Relaxed structures: Na(110) on BaF2(111) (fluorite structure)

The metal film is strained to fit the substrate, and the learned potential PET-MAD placed it. DFT then relaxed the substrate's upper half and the film's two nearest planes, with the rest of the film rigid.

The strained film alone (36 Na atoms), relaxed in r2SCAN+rVV10:
36
Lattice="4.3568 0 0 -2.1784 26.4119 0 0 0 31.2412" pbc="T T F"
Na 1.406 0.917 16.849
Na 3.527 3.902 16.917
Na 3.285 9.674 16.916
Na 1.092 12.623 16.855
Na -1.038 15.575 16.907
Na -0.79 21.339 16.918
Na 1.417 24.316 16.854
Na 1.267 18.452 17.035
Na 1.217 6.8 17.053
Na 3.521 0.899 19.768
Na 1.304 3.836 19.809
Na 1.193 9.705 19.805
Na -0.995 12.637 19.768
Na 1.212 15.57 19.8
Na 1.327 21.442 19.809
Na -0.828 24.378 19.77
Na 3.425 6.775 19.89
Na -0.91 18.5 19.881
Na 1.271 0.912 22.752
Na 3.449 3.847 22.752
Na 1.271 6.781 22.752
Na 3.45 9.716 22.752
Na 1.271 12.651 22.752
Na -0.907 15.585 22.752
Na 1.271 18.52 22.752
Na -0.907 21.455 22.752
Na 1.271 24.389 22.752
Na 3.449 0.912 25.729
Na 1.271 3.847 25.729
Na 3.45 6.781 25.729
Na 1.271 9.716 25.729
Na -0.907 12.651 25.729
Na 1.271 15.585 25.729
Na -0.907 18.52 25.729
Na 1.271 21.455 25.729
Na -0.907 24.389 25.729

The substrate's slab alone (21 Ba and 42 F atoms), relaxed in r2SCAN+rVV10:
63
Lattice="4.3568 0 0 -2.1784 26.4119 0 0 0 31.2412" pbc="T T F"
F 0.006 2.515 5.5
F 2.184 6.288 5.5
F 0.006 10.062 5.5
F 2.184 13.835 5.5
F 0.006 17.608 5.5
F 2.184 21.381 5.5
F 0.006 25.154 5.5
Ba 2.18 1.257 6.322
Ba 0.002 5.03 6.322
Ba 2.18 8.803 6.322
Ba 0.002 12.577 6.322
Ba 2.18 16.35 6.322
Ba 0.002 20.123 6.322
Ba 2.18 23.896 6.322
F 0.006 0 7.232
F 2.184 3.773 7.232
F 0.006 7.547 7.232
F 2.184 11.32 7.232
F 0.006 15.093 7.232
F 2.184 18.866 7.232
F 0.006 22.639 7.232
F 2.18 1.259 8.972
F 0.002 5.032 8.972
F 2.18 8.805 8.972
F 0.002 12.578 8.972
F 2.18 16.351 8.972
F 0.002 20.124 8.972
F 2.18 23.897 8.972
Ba 0 0 9.886
Ba 2.178 3.773 9.886
Ba 0 7.546 9.886
Ba 2.178 11.319 9.886
Ba 0 15.092 9.886
Ba 2.178 18.866 9.886
Ba 0 22.639 9.886
F 0.004 2.516 10.798
F 2.182 6.29 10.798
F 0.004 10.063 10.798
F 2.182 13.836 10.798
F 0.004 17.609 10.798
F 2.182 21.382 10.798
F 0.004 25.155 10.798
F 0.006 -0.002 12.54
F 2.184 3.771 12.54
F 0.006 7.544 12.54
F 2.184 11.317 12.54
F 0.006 15.09 12.54
F 2.184 18.863 12.54
F 0.005 22.636 12.54
Ba 0.003 2.513 13.449
Ba 2.181 6.286 13.449
Ba 0.003 10.059 13.449
Ba 2.181 13.832 13.449
Ba 0.003 17.605 13.449
Ba 2.181 21.379 13.449
Ba 0.003 25.152 13.449
F 2.184 1.255 14.268
F 0.005 5.028 14.268
F 2.184 8.802 14.268
F 0.005 12.575 14.268
F 2.184 16.348 14.268
F 0.005 20.121 14.268
F 2.184 23.894 14.268

The strained film alone (36 Na atoms), relaxed in r2SCAN+rVV10:
36
Lattice="4.3568 0 0 -2.1784 26.4119 0 0 0 31.2412" pbc="T T F"
Na 1.488 0.888 16.536
Na 3.666 3.823 16.536
Na 1.488 6.758 16.536
Na -0.69 9.692 16.536
Na 1.488 12.627 16.536
Na -0.69 15.562 16.536
Na 1.488 18.496 16.536
Na -0.69 21.431 16.536
Na 1.488 24.366 16.536
Na 3.659 0.886 19.415
Na 1.48 3.82 19.415
Na 3.659 6.755 19.415
Na 1.48 9.69 19.415
Na -0.698 12.624 19.415
Na 1.48 15.559 19.415
Na -0.698 18.494 19.415
Na 1.48 21.428 19.415
Na -0.698 24.363 19.415
Na 1.484 0.887 22.381
Na 3.662 3.822 22.381
Na 1.484 6.756 22.381
Na -0.694 9.691 22.381
Na 1.484 12.626 22.381
Na -0.694 15.56 22.381
Na 1.484 18.495 22.381
Na -0.694 21.43 22.381
Na 1.484 24.364 22.381
Na 3.662 0.887 25.357
Na 1.484 3.822 25.357
Na 3.662 6.756 25.357
Na 1.484 9.691 25.357
Na -0.694 12.626 25.357
Na 1.484 15.56 25.357
Na -0.694 18.495 25.357
Na 1.484 21.43 25.357
Na -0.694 24.364 25.357
